Relaxed surfaces of Zr6SnBa (Cmcm)

Miller indices refer to the conventional cell with roughly a = 4.5 Å, b = 41.4 Å, c = 4.5 Å. A slab's termination, or an adsorbate's site, needn't be the most stable one. Unless it was free, the lattice is the bulk crystal's, which may come from another functional.

A (010) slab (2 Ba, 2 Sn and 12 Zr atoms), relaxed in r2SCAN:
16
Lattice="4.5533 0 0 0 4.5718 0 0 0 33.771" pbc="T T F"
Ba 1.138 0 7.885
Sn 3.415 2.286 9.195
Zr 3.415 0 11.292
Zr 1.138 2.286 11.292
Zr 1.138 0 13.5
Zr 3.415 2.286 13.515
Zr 3.415 0 15.747
Zr 1.138 2.286 15.767
Zr 1.138 0 18.024
Zr 3.415 2.286 18.004
Zr 3.415 0 20.271
Zr 1.138 2.286 20.256
Zr 1.138 0 22.479
Zr 3.415 2.286 22.479
Sn 1.138 2.286 24.576
Ba 3.415 0 25.886

A (010) slab with Ba2 beyond the crystal's formula (6 Ba, 4 Sn and 24 Zr atoms), relaxed in r2SCAN:
34
Lattice="4.5533 0 0 0 9.1436 0 0 0 39.6406" pbc="T T F"
Ba 3.415 0 8.378
Ba 1.138 2.418 10.882
Ba 1.138 6.725 10.882
Sn 3.415 0 11.995
Sn 3.415 4.572 12.262
Zr 1.138 0 14.221
Zr 3.415 2.206 14.227
Zr 3.415 6.937 14.227
Zr 1.138 4.572 14.251
Zr 1.138 2.279 16.442
Zr 3.415 4.572 16.422
Zr 1.138 6.864 16.442
Zr 3.415 0 16.467
Zr 1.138 0 18.713
Zr 3.415 2.303 18.687
Zr 1.138 4.572 18.684
Zr 3.415 6.841 18.687
Zr 3.415 0 20.928
Zr 1.138 2.303 20.953
Zr 3.415 4.572 20.956
Zr 1.138 6.841 20.953
Zr 1.138 0 23.173
Zr 3.415 2.279 23.199
Zr 1.138 4.572 23.218
Zr 3.415 6.864 23.199
Zr 3.415 0 25.419
Zr 1.138 2.206 25.414
Zr 3.415 4.572 25.39
Zr 1.138 6.937 25.414
Sn 1.138 4.572 27.379
Sn 1.138 0 27.646
Ba 3.415 2.418 28.758
Ba 3.415 6.725 28.758
Ba 1.138 0 31.263
